Relaxed structures from a DFT study of Co(Me-amd)2 adsorbed on Co(0001)

They can include metastable forms and reference structures, such as a clean host or a free molecule. Learned potentials proposed many of the starting structures, and made any amorphous part.

A slab (C8Co101H18N4, net moment 164 μB), relaxed in rev-vdW-DF2 with the first 50 atoms held:
131
Lattice="12.3913 0 0 -6.1956 10.7311 0 0 0 25" pbc="T T F"
Co 0 1.431 6
Co 2.478 1.431 6
Co 4.956 1.431 6
Co 7.435 1.431 6
Co 9.913 1.431 6
Co -1.239 3.577 6
Co 1.239 3.577 6
Co 3.717 3.577 6
Co 6.196 3.577 6
Co 8.674 3.577 6
Co -2.478 5.723 6
Co 0 5.723 6
Co 2.478 5.723 6
Co 4.957 5.723 6
Co 7.435 5.723 6
Co -3.717 7.87 6
Co -1.239 7.87 6
Co 1.239 7.87 6
Co 3.717 7.87 6
Co 6.196 7.87 6
Co -4.957 10.016 6
Co -2.478 10.016 6
Co 0 10.016 6
Co 2.478 10.016 6
Co 4.957 10.016 6
Co 1.239 0.715 8.001
Co 3.717 0.715 8.001
Co 6.196 0.715 8.001
Co 8.674 0.715 8.001
Co 11.152 0.715 8.001
Co 0 2.862 8.001
Co 2.478 2.862 8.001
Co 4.957 2.862 8.001
Co 7.435 2.862 8.001
Co 9.913 2.862 8.001
Co -1.239 5.008 8.001
Co 1.239 5.008 8.001
Co 3.717 5.008 8.001
Co 6.196 5.008 8.001
Co 8.674 5.008 8.001
Co -2.478 7.154 8.001
Co 0 7.154 8.001
Co 2.478 7.154 8.001
Co 4.957 7.154 8.001
Co 7.435 7.154 8.001
Co -3.717 9.3 8.001
Co -1.239 9.3 8.001
Co 1.239 9.3 8.001
Co 3.717 9.3 8.001
Co 6.196 9.3 8.001
Co 0.003 1.415 10.023
Co 2.469 1.435 10.039
Co 4.952 1.435 10.04
Co 7.437 1.434 10.033
Co 9.913 1.42 10.023
Co -1.237 3.572 10.005
Co 3.713 3.574 10.033
Co 6.193 3.579 10.04
Co 8.672 3.596 10.045
Co 4.951 5.725 10.034
Co 7.447 5.719 10.047
Co 1.253 7.856 10.045
Co 3.706 7.857 10.043
Co 6.194 7.867 10.039
Co -4.96 10.006 10.04
Co -2.49 10.021 10.026
Co -0.003 10.021 10.014
Co 2.487 10.015 10.025
Co 4.958 10.004 10.037
Co 1.235 3.605 10.051
Co -2.476 5.724 10.098
Co -0.009 5.726 10.092
Co 2.45 5.726 10.078
Co -3.701 7.855 10.053
Co -1.244 7.854 10.058
Co 0.023 2.802 11.926
Co 9.89 2.803 11.927
Co -1.269 9.38 11.934
Co 1.261 9.359 11.931
Co 1.24 0.702 11.984
Co 3.706 0.739 11.984
Co 6.193 0.741 11.971
Co 8.669 0.717 11.972
Co 11.152 0.69 11.967
Co 2.482 2.858 11.97
Co 4.956 2.868 11.985
Co 7.429 2.869 11.977
Co -1.286 4.85 12.03
Co 3.734 5.002 11.964
Co 6.194 5.011 11.977
Co 4.95 7.149 11.979
Co 7.411 7.165 11.967
Co 0.012 7.32 12.032
Co -3.726 9.312 11.97
Co 3.717 9.29 11.973
Co 6.19 9.294 11.987
Co 1.239 5.003 12.119
Co 8.641 5.026 12.118
Co 2.488 7.135 12.113
Co -2.487 7.176 12.106
N -1.813 4.598 13.937
N 0.536 7.575 13.943
C -3.027 5.379 14.028
N 1.22 5.45 14.029
Co -0.63 6.082 13.975
N -2.486 6.727 14.019
C 1.756 6.803 14.026
H 9.877 2.648 14.456
H -0.754 2.886 14.532
H -0.527 9.289 14.534
H 1.235 9.518 14.48
C -1.719 3.371 14.728
C 0.434 8.797 14.738
H 1.296 3.516 14.834
H 2.856 4.356 14.838
H -4.117 7.82 14.839
H -2.562 8.668 14.808
H 7.999 3.978 14.94
H 3.126 8.211 14.92
C 1.771 4.492 14.991
H 7.454 5.659 14.985
H 3.673 6.531 14.971
C -3.029 7.691 14.979
C 8.337 5.014 15.076
C 2.789 7.176 15.064
H -1.804 3.596 15.806
H 0.503 8.567 15.817
H 1.593 4.82 16.031
H -2.837 7.372 16.02
H 8.752 5.122 16.097
H 2.381 7.074 16.089

A slab (C8Co101H18N4, net moment 165.1 μB), relaxed in rev-vdW-DF2 with the first 50 atoms held:
131
Lattice="12.3913 0 0 -6.1956 10.7311 0 0 0 25" pbc="T T F"
Co 0 1.431 6
Co 2.478 1.431 6
Co 4.956 1.431 6
Co 7.435 1.431 6
Co 9.913 1.431 6
Co -1.239 3.577 6
Co 1.239 3.577 6
Co 3.717 3.577 6
Co 6.196 3.577 6
Co 8.674 3.577 6
Co -2.478 5.723 6
Co 0 5.723 6
Co 2.478 5.723 6
Co 4.957 5.723 6
Co 7.435 5.723 6
Co -3.717 7.87 6
Co -1.239 7.87 6
Co 1.239 7.87 6
Co 3.717 7.87 6
Co 6.196 7.87 6
Co -4.957 10.016 6
Co -2.478 10.016 6
Co 0 10.016 6
Co 2.478 10.016 6
Co 4.957 10.016 6
Co 1.239 0.715 8.001
Co 3.717 0.715 8.001
Co 6.196 0.715 8.001
Co 8.674 0.715 8.001
Co 11.152 0.715 8.001
Co 0 2.862 8.001
Co 2.478 2.862 8.001
Co 4.957 2.862 8.001
Co 7.435 2.862 8.001
Co 9.913 2.862 8.001
Co -1.239 5.008 8.001
Co 1.239 5.008 8.001
Co 3.717 5.008 8.001
Co 6.196 5.008 8.001
Co 8.674 5.008 8.001
Co -2.478 7.154 8.001
Co 0 7.154 8.001
Co 2.478 7.154 8.001
Co 4.957 7.154 8.001
Co 7.435 7.154 8.001
Co -3.717 9.3 8.001
Co -1.239 9.3 8.001
Co 1.239 9.3 8.001
Co 3.717 9.3 8.001
Co 6.196 9.3 8.001
Co -0.009 1.436 10.042
Co 2.466 1.438 10.042
Co 4.945 1.437 10.025
Co -1.243 3.579 10.048
Co 1.23 3.583 10.041
Co 3.707 3.573 10.032
Co 6.193 3.573 10.031
Co 8.674 3.579 10.046
Co -2.48 5.723 10.046
Co 4.955 5.721 10.019
Co 7.436 5.722 10.039
Co -3.716 7.874 10.031
Co 6.197 7.871 10.018
Co -4.958 10.027 10.032
Co -2.489 10.022 10.025
Co -0.003 10.017 10.001
Co 7.454 1.422 10.055
Co 9.892 1.427 10.07
Co -0.007 5.744 10.07
Co 2.475 5.737 10.052
Co 1.245 7.846 10.088
Co -1.222 7.857 10.055
Co 3.69 7.886 10.084
Co 2.501 10.023 10.088
Co 4.943 10.012 10.052
Co 6.144 0.734 11.926
Co 3.74 4.974 11.94
Co 5.003 7.127 11.93
Co -1.281 9.335 11.926
Co 1.222 9.31 11.923
Co 6.236 9.297 11.94
Co 1.232 0.722 11.988
Co 3.689 0.732 11.976
Co 11.16 0.737 11.973
Co -0.012 2.868 11.995
Co 2.469 2.864 11.988
Co 4.951 2.863 11.975
Co 7.428 2.877 11.973
Co 9.902 2.863 11.998
Co -1.246 5.017 11.998
Co 1.224 4.99 11.973
Co 6.206 5 11.974
Co 8.673 5.009 11.993
Co 7.447 7.149 11.974
Co -2.495 7.152 11.973
Co -3.721 9.304 11.975
Co 8.622 0.716 12.138
Co 2.505 7.079 12.121
Co -0.026 7.199 12.137
Co 3.795 9.315 12.12
N 8.237 0.055 14.095
N 2.386 6.846 14.149
N 0.355 7.863 14.095
Co 2.148 8.776 14.126
N 3.938 9.537 14.148
H 6.239 0.708 14.201
H -1.208 9.268 14.202
H 4.359 6.139 14.282
H 5.54 8.185 14.279
C 7.157 0.742 14.815
C -0.78 8.454 14.815
C 3.433 6.117 14.874
C 1.246 7.14 14.859
C 5.093 8.996 14.873
C 3.112 10.376 14.86
H 7.41 1.804 14.966
H 3.136 5.06 14.983
H -1.575 7.705 14.964
H 5.859 9.783 14.984
H 6.932 0.263 15.784
H -0.478 8.886 15.786
H 3.633 6.547 15.871
H 4.822 8.604 15.868
H 10.393 1.085 15.969
H 0.563 5.471 15.968
C 9.687 0.258 16.172
C 0.905 6.503 16.17
H 8.819 0.676 16.692
H 0.097 7.033 16.683
H 1.769 6.445 16.842
H 3.99 10.276 16.837

A slab (C8Co101H18N4, net moment 164.3 μB), relaxed in rev-vdW-DF2 with the first 50 atoms held:
131
Lattice="12.3913 0 0 -6.1956 10.7311 0 0 0 25" pbc="T T F"
Co 0 1.431 6
Co 2.478 1.431 6
Co 4.956 1.431 6
Co 7.435 1.431 6
Co 9.913 1.431 6
Co -1.239 3.577 6
Co 1.239 3.577 6
Co 3.717 3.577 6
Co 6.196 3.577 6
Co 8.674 3.577 6
Co -2.478 5.723 6
Co 0 5.723 6
Co 2.478 5.723 6
Co 4.957 5.723 6
Co 7.435 5.723 6
Co -3.717 7.87 6
Co -1.239 7.87 6
Co 1.239 7.87 6
Co 3.717 7.87 6
Co 6.196 7.87 6
Co -4.957 10.016 6
Co -2.478 10.016 6
Co 0 10.016 6
Co 2.478 10.016 6
Co 4.957 10.016 6
Co 1.239 0.715 8.001
Co 3.717 0.715 8.001
Co 6.196 0.715 8.001
Co 8.674 0.715 8.001
Co 11.152 0.715 8.001
Co 0 2.862 8.001
Co 2.478 2.862 8.001
Co 4.957 2.862 8.001
Co 7.435 2.862 8.001
Co 9.913 2.862 8.001
Co -1.239 5.008 8.001
Co 1.239 5.008 8.001
Co 3.717 5.008 8.001
Co 6.196 5.008 8.001
Co 8.674 5.008 8.001
Co -2.478 7.154 8.001
Co 0 7.154 8.001
Co 2.478 7.154 8.001
Co 4.957 7.154 8.001
Co 7.435 7.154 8.001
Co -3.717 9.3 8.001
Co -1.239 9.3 8.001
Co 1.239 9.3 8.001
Co 3.717 9.3 8.001
Co 6.196 9.3 8.001
Co -0.002 1.434 10.024
Co 2.479 1.433 10.024
Co 4.961 1.43 10.036
Co 7.434 1.424 10.041
Co 9.906 1.43 10.036
Co -1.245 3.58 10.036
Co 1.239 3.575 10.041
Co 3.722 3.58 10.036
Co 6.192 3.57 10.03
Co 8.675 3.57 10.03
Co 0.001 5.718 10.037
Co 2.476 5.718 10.037
Co 7.433 5.711 9.98
Co 1.238 7.865 10.032
Co -2.491 10.015 10.043
Co -0.003 10.01 10.038
Co 2.478 10.01 10.038
Co 4.967 10.014 10.043
Co -2.477 5.748 10.06
Co 4.952 5.75 10.061
Co -3.691 7.883 10.072
Co -1.258 7.851 10.066
Co 3.733 7.853 10.066
Co 6.166 7.884 10.072
Co -4.957 9.991 10.07
Co 1.239 0.776 11.946
Co 6.191 4.972 11.931
Co 8.673 4.972 11.931
Co 7.433 7.111 11.865
Co 3.731 0.748 11.953
Co 6.196 0.712 11.983
Co 8.67 0.712 11.983
Co 11.137 0.748 11.952
Co 7.432 2.845 11.977
Co -0.004 2.875 11.981
Co 2.481 2.876 11.982
Co 4.957 2.862 11.983
Co 9.909 2.861 11.981
Co -1.233 5.005 11.977
Co 1.238 5.005 11.982
Co 3.708 5.005 11.979
Co 0.002 7.139 11.974
Co 2.474 7.138 11.974
Co -1.217 9.295 11.956
Co 1.237 9.29 11.975
Co 3.694 9.295 11.957
Co -3.685 9.37 12.098
Co 6.167 9.373 12.094
Co -2.49 7.141 12.277
Co 4.964 7.146 12.277
Co 7.435 8.042 13.979
N -3.387 9.169 14.028
N 5.878 9.183 14.03
N -3.351 6.933 14.081
N 5.817 6.947 14.086
C -2.508 8.041 14.162
C 4.989 8.065 14.168
H 6.224 4.949 14.574
H 8.617 4.935 14.56
H 0.206 0.376 14.676
H 2.303 0.362 14.689
H 4.036 0.009 14.772
H 10.861 0.04 14.759
H -0.672 8.956 14.821
H 3.164 9.002 14.826
H -2.09 5.406 14.873
H 4.542 5.433 14.879
C -3.134 5.755 14.92
C 5.588 5.774 14.928
H -0.69 7.188 14.927
H 3.16 7.234 14.929
C -3.165 10.308 14.923
C 5.666 10.33 14.916
C -1.304 8.089 15.06
C 3.784 8.127 15.064
H -3.399 5.984 15.969
H 5.85 6.006 15.978
H -3.274 10.011 15.983
H 5.77 10.041 15.979
H -1.612 8.158 16.121
H 4.092 8.189 16.125

A slab (C8Co101H18N4, net moment 165.5 μB), relaxed in rev-vdW-DF2 with the first 50 atoms held:
131
Lattice="12.3913 0 0 -6.1956 10.7311 0 0 0 25" pbc="T T F"
Co 0 1.431 6
Co 2.478 1.431 6
Co 4.956 1.431 6
Co 7.435 1.431 6
Co 9.913 1.431 6
Co -1.239 3.577 6
Co 1.239 3.577 6
Co 3.717 3.577 6
Co 6.196 3.577 6
Co 8.674 3.577 6
Co -2.478 5.723 6
Co 0 5.723 6
Co 2.478 5.723 6
Co 4.957 5.723 6
Co 7.435 5.723 6
Co -3.717 7.87 6
Co -1.239 7.87 6
Co 1.239 7.87 6
Co 3.717 7.87 6
Co 6.196 7.87 6
Co -4.957 10.016 6
Co -2.478 10.016 6
Co 0 10.016 6
Co 2.478 10.016 6
Co 4.957 10.016 6
Co 1.239 0.715 8.001
Co 3.717 0.715 8.001
Co 6.196 0.715 8.001
Co 8.674 0.715 8.001
Co 11.152 0.715 8.001
Co 0 2.862 8.001
Co 2.478 2.862 8.001
Co 4.957 2.862 8.001
Co 7.435 2.862 8.001
Co 9.913 2.862 8.001
Co -1.239 5.008 8.001
Co 1.239 5.008 8.001
Co 3.717 5.008 8.001
Co 6.196 5.008 8.001
Co 8.674 5.008 8.001
Co -2.478 7.154 8.001
Co 0 7.154 8.001
Co 2.478 7.154 8.001
Co 4.957 7.154 8.001
Co 7.435 7.154 8.001
Co -3.717 9.3 8.001
Co -1.239 9.3 8.001
Co 1.239 9.3 8.001
Co 3.717 9.3 8.001
Co 6.196 9.3 8.001
Co 0 1.43 10.042
Co 2.472 1.426 10.049
Co 4.946 1.432 10.043
Co 7.423 1.435 10.027
Co 9.916 1.435 10.028
Co -1.239 3.579 10.046
Co 1.24 3.578 10.04
Co 3.709 3.577 10.039
Co 6.188 3.575 10.035
Co 8.671 3.577 10.04
Co -2.479 5.723 10.044
Co -0.004 5.722 10.038
Co 4.949 5.729 10.018
Co 7.434 5.72 10.026
Co -3.715 7.873 10.03
Co -1.237 7.874 10.036
Co 6.186 7.886 10.044
Co -2.485 10.021 10.04
Co -0.007 10.017 10.024
Co 2.493 10.01 10.043
Co 2.479 5.75 10.075
Co 1.262 7.856 10.069
Co 3.696 7.882 10.103
Co -4.981 10.007 10.064
Co 4.96 9.994 10.097
Co 8.64 0.767 11.931
Co 7.464 7.128 11.939
Co 1.201 9.314 11.939
Co 1.236 0.719 11.99
Co 3.71 0.717 11.994
Co 6.179 0.721 11.974
Co 11.158 0.765 11.97
Co 0.002 2.872 11.992
Co 2.473 2.857 11.988
Co 4.953 2.854 11.982
Co 7.422 2.873 11.981
Co 9.908 2.877 11.985
Co -1.242 5.008 11.992
Co 1.227 4.994 11.971
Co 3.731 4.978 11.966
Co 6.207 4.998 11.95
Co 8.678 5.004 11.988
Co 4.975 7.123 11.963
Co -2.475 7.154 11.981
Co -0.023 7.152 11.969
Co -3.701 9.301 11.968
Co -1.244 9.306 11.98
Co 6.212 9.27 12.125
Co 3.69 9.411 12.108
Co 2.461 7.129 12.204
Co 4.212 7.963 14.143
N 5.935 8.98 14.125
N 3.833 9.86 14.113
H 1.813 10.427 14.24
N 2.514 7.001 14.264
H 7.55 7.661 14.346
H 6.421 5.408 14.542
H 0.908 8.329 14.545
N 4.474 6.149 14.709
C 3.192 5.904 14.805
C 5 9.713 14.818
C 2.735 10.523 14.83
H 9.147 0.869 14.931
H 0.516 6.642 14.9
C 7.086 8.493 14.898
H 1.568 4.523 14.962
C 1.305 7.408 14.991
H -4.543 9.284 14.995
H 5.242 4.229 15.167
C 5.534 5.291 15.187
H 3.149 3.854 15.435
C 2.518 4.751 15.469
H 2.569 10.086 15.83
H 11.488 0.797 15.872
H 6.788 8.131 15.898
H 1.518 7.583 16.063
C 5.272 10.446 16.096
H 5.816 5.571 16.217
H 2.302 4.987 16.527
H 6.241 10.171 16.522
H 4.493 10.278 16.851
